Relaxed structures: I-42d AgInS2(101) on I41/amd HfSiO4(100)

2 cells of AgInS2(101) on 2 of HfSiO4(100), with [010] along [001]; the film is strained by +3.5% and +1.5% in the plane and −3.1% along its normal. The learned potential PET-MAD placed the film on the substrate, for up to three pairs of terminations. DFT then relaxed up to 6 Å on each side of the interface, with the rest of the substrate held and the rest of the film rigid, and the same atoms of each slab alone.

The interface (20 Ag, 24 Hf, 20 In, 96 O, 40 S and 24 Si atoms), relaxed in r2SCAN+rVV10:
224
Lattice="5.9625 0 0 0 13.114 0 0 0 57.6" pbc="T T F"
O 5.711 0 6.856
O 4.722 3.277 6.856
O 5.711 6.557 6.856
O 4.722 9.834 6.856
O 3.362 1.182 7.909
O 1.109 2.094 7.907
Si 5.926 3.277 7.912
O 1.108 4.462 7.907
O 3.361 5.371 7.907
Si 4.507 6.555 7.913
O 3.362 7.739 7.909
O 1.109 8.651 7.907
Si 5.926 9.834 7.912
O 1.108 11.019 7.907
O 3.361 11.928 7.907
Si 4.507 13.112 7.913
Hf 1.419 -0.001 8.09
Hf 3.05 3.277 8.09
Hf 1.419 6.556 8.09
Hf 3.05 9.835 8.09
O 4.947 3.279 9.262
O 5.487 6.555 9.261
O 4.947 9.836 9.262
O 5.487 13.112 9.261
O 2.587 3.279 10.109
O 1.883 6.555 10.11
O 2.587 9.836 10.109
O 1.883 13.112 10.11
Si 2.972 -0.001 11.321
Hf 5.941 0 11.313
O 4.043 1.214 11.324
O 0.427 2.063 11.325
Si 1.5 3.277 11.322
Hf 4.493 3.279 11.313
O 0.428 4.492 11.326
O 4.044 5.342 11.324
Si 2.972 6.556 11.321
Hf 5.941 6.557 11.313
O 4.043 7.771 11.324
O 0.427 8.62 11.325
Si 1.5 9.834 11.322
Hf 4.493 9.836 11.313
O 0.428 11.049 11.326
O 4.044 11.899 11.324
O 1.904 0 12.536
O 2.567 3.279 12.536
O 1.904 6.557 12.536
O 2.567 9.835 12.536
O 5.549 0 13.388
O 4.886 3.279 13.388
O 5.549 6.557 13.388
O 4.886 9.835 13.388
Hf 1.491 0 14.602
Si 4.472 0 14.602
O 3.395 1.213 14.602
O 1.077 2.065 14.602
Si 0 3.279 14.602
Hf 2.981 3.279 14.602
O 1.077 4.492 14.602
O 3.395 5.344 14.602
Hf 1.491 6.557 14.602
Si 4.472 6.557 14.602
O 3.395 7.77 14.602
O 1.077 8.622 14.602
Si 0 9.835 14.602
Hf 2.981 9.835 14.602
O 1.077 11.049 14.602
O 3.395 11.901 14.602
O 5.549 0 15.815
O 4.886 3.279 15.815
O 5.549 6.557 15.815
O 4.886 9.835 15.815
O 1.904 0 16.667
O 2.567 3.279 16.667
O 1.904 6.557 16.667
O 2.567 9.835 16.667
Hf 0 0 17.88
Si 2.981 0 17.88
O 4.058 1.213 17.88
O 0.414 2.065 17.88
Si 1.491 3.279 17.88
Hf 4.472 3.279 17.88
O 0.414 4.492 17.88
O 4.058 5.344 17.88
Hf 0 6.557 17.88
Si 2.981 6.557 17.88
O 4.058 7.77 17.88
O 0.414 8.622 17.88
Si 1.491 9.835 17.88
Hf 4.472 9.835 17.88
O 0.414 11.049 17.88
O 4.058 11.901 17.88
O 1.904 0 19.093
O 2.567 3.279 19.093
O 1.904 6.557 19.093
O 2.567 9.835 19.093
O 5.549 0 19.945
O 4.886 3.279 19.945
O 5.549 6.557 19.945
O 4.886 9.835 19.945
O 3.402 1.207 21.139
Hf 1.485 6.565 21.138
Si 4.448 6.559 21.127
O 3.388 7.774 21.129
Hf 1.509 0 21.168
Si 4.487 0.001 21.169
O 1.062 2.064 21.163
Hf 2.964 3.264 21.159
Si 5.941 3.274 21.172
O 1.051 4.494 21.187
O 3.386 5.341 21.155
O 1.069 8.631 21.164
Hf 2.97 9.841 21.182
Si 5.95 9.839 21.173
O 1.069 11.052 21.184
O 3.417 11.895 21.168
O 5.531 6.594 22.338
O 5.558 0.014 22.398
O 4.831 3.243 22.361
O 4.871 9.815 22.392
O 1.987 0.008 23.209
O 2.518 3.197 23.237
O 1.888 6.645 23.186
O 2.597 9.833 23.279
O 0.312 4.488 24.217
O 3.988 5.371 24.33
Hf 5.905 6.528 24.318
Si 1.395 3.298 24.421
Hf 4.359 3.264 24.431
O 0.425 8.583 24.431
O 0.421 11.006 24.383
Hf 0.077 13.102 24.447
O 0.328 2.079 24.48
Si 2.898 6.567 24.457
Si 1.522 9.809 24.518
Hf 4.492 9.822 24.48
Si 2.966 13.083 24.54
O 4.028 1.207 24.626
O 4.047 7.737 24.552
O 4.127 11.912 24.615
O 1.718 6.372 25.583
O 1.785 12.997 25.604
O 2.388 3.455 25.672
O 2.623 9.769 25.72
S 4.851 4.19 26.815
S 5.614 9.627 27.058
In 2.426 5.012 27.258
S 0.025 0.585 27.594
S 3.525 7.14 27.934
In 2.045 9.098 27.907
In 4.999 11.622 28.253
In 5.32 2.712 28.686
S 1.047 4.442 29.274
S 2.911 11.078 29.268
Ag 1.852 0.313 29.387
Ag 5.411 6.456 29.535
S 0.687 8.547 30.212
S 3.58 1.968 30.277
Ag 5.023 10.335 30.892
Ag 2.41 3.938 31.414
S 3.654 6.08 31.534
S 0.466 12.504 31.521
In 5 1.294 32.195
In 2.019 7.851 32.195
S 0.409 3.284 32.791
S 3.391 9.841 32.791
In 4.999 5.268 33.402
In 2.017 11.825 33.402
S 3.465 0.642 34.028
S 0.483 7.199 34.028
Ag 2.093 2.704 34.646
Ag 5.074 9.261 34.646
S 3.538 4.694 35.322
S 0.556 11.251 35.322
Ag 5.075 0.139 35.978
Ag 2.094 6.696 35.978
S 0.492 2.191 36.607
S 3.474 8.748 36.607
In 5 4.114 37.24
In 2.019 10.671 37.24
S 0.409 6.104 37.836
S 3.391 12.661 37.836
In 2.017 1.531 38.447
In 4.999 8.088 38.447
S 3.465 3.462 39.073
S 0.483 10.019 39.073
Ag 2.093 5.524 39.691
Ag 5.074 12.081 39.691
S 0.556 0.958 40.367
S 3.538 7.514 40.367
Ag 5.075 2.959 41.023
Ag 2.094 9.516 41.023
S 0.492 5.011 41.652
S 3.474 11.568 41.652
In 2.019 0.377 42.285
In 5 6.934 42.285
S 3.391 2.367 42.881
S 0.409 8.924 42.881
In 2.017 4.351 43.492
In 4.999 10.908 43.492
S 3.465 6.282 44.118
S 0.483 12.839 44.118
Ag 5.074 1.787 44.736
Ag 2.093 8.344 44.736
S 0.556 3.778 45.411
S 3.538 10.335 45.411
Ag 5.075 5.779 46.068
Ag 2.094 12.336 46.068
S 3.498 1.229 46.695
S 0.516 7.786 46.695
In 1.999 3.106 47.309
In 4.981 9.662 47.309
S 3.334 5.132 47.877
S 0.352 11.689 47.877
In 4.909 0.519 48.644
In 1.928 7.076 48.644
S 0.348 2.581 49.12
S 3.329 9.138 49.12
Ag 5.294 5.031 49.362
Ag 2.313 11.588 49.362
Ag 2.072 1.299 50.129
Ag 5.053 7.856 50.129
S 0.857 6.41 50.722
S 3.838 12.967 50.722

The strained slab of I-42d AgInS2(101) alone (20 Ag, 20 In and 40 S atoms), relaxed in r2SCAN+rVV10:
80
Lattice="5.9625 0 0 0 13.114 0 0 0 38.4" pbc="T T F"
S 3.411 3.316 7.143
S 0.429 9.873 7.143
S 0.439 0.72 8.072
S 3.42 7.277 8.072
In 2.383 5.1 8.337
In 5.364 11.657 8.337
In 4.993 2.591 8.838
In 2.011 9.148 8.838
S 0.357 4.626 9.602
S 3.338 11.183 9.602
Ag 1.927 0.194 10.05
Ag 4.908 6.751 10.05
S 3.577 1.979 10.816
S 0.596 8.536 10.816
Ag 2.046 3.919 11.423
Ag 5.027 10.476 11.423
S 3.478 5.959 12.077
S 0.497 12.516 12.077
In 4.996 1.302 12.725
In 2.015 7.859 12.725
S 0.405 3.292 13.321
S 3.386 9.849 13.321
In 4.994 5.276 13.932
In 2.013 11.833 13.932
S 3.46 0.65 14.558
S 0.479 7.207 14.558
Ag 2.088 2.712 15.176
Ag 5.069 9.269 15.176
S 3.533 4.702 15.852
S 0.552 11.26 15.852
Ag 5.071 0.147 16.508
Ag 2.09 6.704 16.508
S 0.488 2.199 17.137
S 3.469 8.756 17.137
In 4.996 4.122 17.77
In 2.015 10.679 17.77
S 0.405 6.112 18.366
S 3.386 12.669 18.366
In 2.013 1.539 18.977
In 4.994 8.096 18.977
S 3.46 3.47 19.603
S 0.479 10.027 19.603
Ag 2.088 5.532 20.221
Ag 5.069 12.089 20.221
S 0.552 0.966 20.896
S 3.533 7.523 20.896
Ag 5.071 2.967 21.553
Ag 2.09 9.524 21.553
S 0.488 5.019 22.182
S 3.469 11.576 22.182
In 2.015 0.385 22.815
In 4.996 6.942 22.815
S 3.386 2.376 23.411
S 0.405 8.932 23.411
In 2.013 4.359 24.021
In 4.994 10.916 24.021
S 3.46 6.29 24.648
S 0.479 12.848 24.648
Ag 5.069 1.795 25.266
Ag 2.088 8.352 25.266
S 0.552 3.786 25.941
S 3.533 10.343 25.941
Ag 5.071 5.787 26.598
Ag 2.09 12.344 26.598
S 3.493 1.237 27.225
S 0.512 7.794 27.225
In 1.995 3.114 27.839
In 4.976 9.671 27.839
S 3.329 5.14 28.407
S 0.348 11.697 28.407
In 4.904 0.528 29.174
In 1.923 7.085 29.174
S 0.344 2.589 29.65
S 3.325 9.146 29.65
Ag 5.29 5.039 29.891
Ag 2.309 11.596 29.891
Ag 2.067 1.307 30.659
Ag 5.049 7.864 30.659
S 0.852 6.418 31.252
S 3.833 12.975 31.252

The interface (20 Ag, 24 Hf, 20 In, 96 O, 40 S and 24 Si atoms), relaxed in r2SCAN+rVV10:
224
Lattice="5.9625 0 0 0 13.114 0 0 0 57.6" pbc="T T F"
O 5.711 0 6.617
O 4.722 3.277 6.617
O 5.711 6.557 6.617
O 4.722 9.834 6.617
O 3.362 1.182 7.67
O 1.109 2.094 7.668
Si 5.926 3.277 7.673
O 1.108 4.462 7.668
O 3.361 5.371 7.668
Si 4.507 6.555 7.674
O 3.362 7.739 7.67
O 1.109 8.651 7.668
Si 5.926 9.834 7.673
O 1.108 11.019 7.668
O 3.361 11.928 7.668
Si 4.507 13.112 7.674
Hf 1.419 -0.001 7.85
Hf 3.05 3.277 7.851
Hf 1.419 6.556 7.85
Hf 3.05 9.835 7.851
O 4.947 3.279 9.023
O 5.487 6.555 9.022
O 4.947 9.836 9.023
O 5.487 13.112 9.022
O 2.587 3.279 9.869
O 1.883 6.555 9.87
O 2.587 9.836 9.869
O 1.883 13.112 9.87
Si 2.972 -0.001 11.082
Hf 5.941 0 11.073
O 4.043 1.214 11.085
O 0.427 2.063 11.086
Si 1.5 3.277 11.082
Hf 4.493 3.279 11.073
O 0.428 4.492 11.086
O 4.044 5.342 11.085
Si 2.972 6.556 11.082
Hf 5.941 6.557 11.073
O 4.043 7.771 11.085
O 0.427 8.62 11.086
Si 1.5 9.834 11.082
Hf 4.493 9.836 11.073
O 0.428 11.049 11.086
O 4.044 11.899 11.085
O 1.904 0 12.297
O 2.567 3.279 12.297
O 1.904 6.557 12.297
O 2.567 9.835 12.297
O 5.549 0 13.149
O 4.886 3.279 13.149
O 5.549 6.557 13.149
O 4.886 9.835 13.149
Hf 1.491 0 14.362
Si 4.472 0 14.362
O 3.395 1.213 14.362
O 1.077 2.065 14.362
Si 0 3.279 14.362
Hf 2.981 3.279 14.362
O 1.077 4.492 14.362
O 3.395 5.344 14.362
Hf 1.491 6.557 14.362
Si 4.472 6.557 14.362
O 3.395 7.77 14.362
O 1.077 8.622 14.362
Si 0 9.835 14.362
Hf 2.981 9.835 14.362
O 1.077 11.049 14.362
O 3.395 11.901 14.362
O 5.549 0 15.576
O 4.886 3.279 15.576
O 5.549 6.557 15.576
O 4.886 9.835 15.576
O 1.904 0 16.427
O 2.567 3.279 16.427
O 1.904 6.557 16.427
O 2.567 9.835 16.427
Hf 0 0 17.641
Si 2.981 0 17.641
O 4.058 1.213 17.641
O 0.414 2.065 17.641
Si 1.491 3.279 17.641
Hf 4.472 3.279 17.641
O 0.414 4.492 17.641
O 4.058 5.344 17.641
Hf 0 6.557 17.641
Si 2.981 6.557 17.641
O 4.058 7.77 17.641
O 0.414 8.622 17.641
Si 1.491 9.835 17.641
Hf 4.472 9.835 17.641
O 0.414 11.049 17.641
O 4.058 11.901 17.641
O 1.904 0 18.854
O 2.567 3.279 18.854
O 1.904 6.557 18.854
O 2.567 9.835 18.854
O 5.549 0 19.706
O 4.886 3.279 19.706
O 5.549 6.557 19.706
O 4.886 9.835 19.706
Hf 1.508 0.002 20.938
O 3.421 1.216 20.937
O 1.075 2.068 20.914
Hf 2.962 3.271 20.93
Si 5.96 3.276 20.915
O 1.066 4.492 20.922
O 3.406 5.336 20.917
Hf 1.5 6.557 20.913
Si 4.47 6.556 20.911
O 3.404 7.773 20.91
O 1.068 8.62 20.905
Si 0.003 9.837 20.907
Hf 2.967 9.84 20.922
O 1.074 11.05 20.914
O 3.421 11.9 20.945
Si 4.505 0.001 20.953
O 4.881 3.276 22.138
O 5.564 6.558 22.117
O 4.883 9.825 22.124
O 5.601 0.009 22.159
O 1.917 6.559 22.95
O 1.967 0.03 22.99
O 2.522 3.275 23.004
O 2.514 9.816 22.974
Hf 5.958 6.558 24.137
Hf 4.463 9.833 24.124
Si 3.049 0.003 24.228
Hf 4.459 3.277 24.15
O 4.062 5.365 24.198
O 4.058 7.754 24.186
O 4.151 11.912 24.173
O 4.144 1.211 24.251
Si 1.554 3.29 24.344
O 0.378 4.458 24.345
Si 2.93 6.559 24.254
O 0.388 8.647 24.347
Si 1.557 9.821 24.32
O 0.431 11.009 24.343
Hf 0.143 13.108 24.294
O 0.445 2.091 24.388
O 1.705 6.548 25.318
O 2.758 3.333 25.425
O 2.775 9.846 25.38
O 1.982 13.043 25.413
Ag 3.525 11.712 27.033
S 5.531 13.053 26.958
S 3.955 6.712 27.127
Ag 2.12 5.036 27.271
Ag 4.71 2.018 28.09
Ag 1.985 7.818 28.151
S 0.204 3.989 28.411
S 2.561 10.308 28.72
In 1.188 12.456 28.791
In 4.766 5.918 29.224
S 2.771 1.223 29.473
S 0.078 7.969 29.805
In 1.617 3.228 30.309
In 4.496 9.922 30.267
S 3.103 5.135 30.908
S 5.91 11.863 30.879
Ag 4.423 0.761 31.383
Ag 1.724 7.139 31.567
S 0.122 2.603 32.184
S 3.104 9.16 32.184
Ag 4.641 4.604 32.84
Ag 1.66 11.161 32.84
S 3.04 0.1 33.469
S 0.058 6.657 33.469
In 1.585 2.023 34.102
In 4.566 8.58 34.102
S 2.957 4.013 34.698
S 5.938 10.57 34.698
In 1.583 5.996 35.309
In 4.565 12.553 35.309
S 0.05 1.371 35.935
S 3.031 7.928 35.935
Ag 4.64 3.432 36.553
Ag 1.659 9.989 36.553
S 0.122 5.423 37.228
S 3.104 11.98 37.228
Ag 1.66 0.867 37.885
Ag 4.641 7.424 37.885
S 3.04 2.92 38.514
S 0.058 9.477 38.514
In 1.585 4.843 39.147
In 4.566 11.4 39.147
S 5.938 0.276 39.742
S 2.957 6.833 39.742
In 4.565 2.259 40.353
In 1.583 8.816 40.353
S 0.05 4.191 40.98
S 3.031 10.748 40.98
Ag 4.64 6.252 41.598
Ag 1.659 12.809 41.598
S 3.104 1.686 42.273
S 0.122 8.243 42.273
Ag 1.66 3.687 42.93
Ag 4.641 10.245 42.93
S 3.04 5.74 43.559
S 0.058 12.297 43.559
In 4.566 1.106 44.192
In 1.585 7.663 44.192
S 5.938 3.096 44.787
S 2.957 9.653 44.787
In 4.565 5.08 45.398
In 1.583 11.636 45.398
S 3.031 0.454 46.024
S 0.05 7.011 46.024
Ag 1.634 2.502 46.701
Ag 4.615 9.059 46.701
S 3.141 4.45 47.318
S 0.16 11.007 47.318
Ag 1.462 6.238 48.057
Ag 4.444 12.795 48.057
S 5.882 1.799 48.503
S 2.901 8.356 48.503
In 4.559 3.823 49.295
In 1.578 10.38 49.295
In 1.955 1.315 49.76
In 4.936 7.872 49.76
S 0.007 5.696 50.06
S 2.989 12.253 50.06
S 2.957 3.101 50.974
S 5.939 9.658 50.974

The strained slab of I-42d AgInS2(101) alone (20 Ag, 20 In and 40 S atoms), relaxed in r2SCAN+rVV10:
80
Lattice="5.9625 0 0 0 13.114 0 0 0 38.4" pbc="T T F"
S 3.373 6.556 7.143
S 0.389 13.111 7.142
Ag 1.603 5.118 7.738
Ag 4.58 11.676 7.74
Ag 4.854 1.407 8.497
Ag 1.868 7.958 8.498
S 5.847 3.849 8.77
S 2.864 10.404 8.771
In 4.436 5.91 9.23
In 1.454 12.464 9.23
S 2.862 1.314 9.953
S 5.845 7.87 9.957
In 1.541 3.332 10.58
In 4.522 9.888 10.581
S 3.034 5.214 11.19
S 0.051 11.772 11.191
Ag 4.578 0.684 11.745
Ag 1.601 7.237 11.748
S 0.111 2.622 12.468
S 3.093 9.179 12.468
Ag 4.63 4.623 13.124
Ag 1.649 11.18 13.124
S 3.029 0.118 13.754
S 0.047 6.675 13.754
In 1.574 2.041 14.386
In 4.555 8.598 14.386
S 2.946 4.031 14.982
S 5.927 10.588 14.982
In 1.572 6.015 15.593
In 4.554 12.572 15.593
S 0.038 1.389 16.219
S 3.02 7.946 16.219
Ag 4.629 3.451 16.837
Ag 1.648 10.008 16.837
S 0.111 5.442 17.513
S 3.093 11.999 17.513
Ag 1.649 0.886 18.169
Ag 4.63 7.443 18.169
S 3.029 2.939 18.798
S 0.047 9.496 18.798
In 1.574 4.862 19.431
In 4.555 11.418 19.431
S 5.927 0.294 20.027
S 2.946 6.851 20.027
In 4.554 2.278 20.638
In 1.572 8.835 20.638
S 0.038 4.21 21.264
S 3.02 10.767 21.264
Ag 4.629 6.271 21.882
Ag 1.648 12.828 21.882
S 3.093 1.705 22.558
S 0.111 8.262 22.558
Ag 1.649 3.706 23.214
Ag 4.63 10.263 23.214
S 3.029 5.759 23.843
S 0.047 12.316 23.843
In 4.555 1.125 24.476
In 1.574 7.682 24.476
S 5.927 3.115 25.072
S 2.946 9.672 25.072
In 4.554 5.098 25.683
In 1.572 11.655 25.683
S 3.02 0.473 26.309
S 0.038 7.03 26.309
Ag 1.623 2.521 26.985
Ag 4.604 9.078 26.985
S 3.13 4.469 27.602
S 0.149 11.026 27.602
Ag 1.451 6.256 28.341
Ag 4.433 12.813 28.341
S 5.871 1.818 28.788
S 2.89 8.375 28.788
In 4.548 3.842 29.579
In 1.567 10.399 29.579
In 1.943 1.334 30.044
In 4.925 7.891 30.044
S 5.959 5.715 30.344
S 2.977 12.272 30.344
S 2.946 3.12 31.258
S 5.928 9.677 31.258
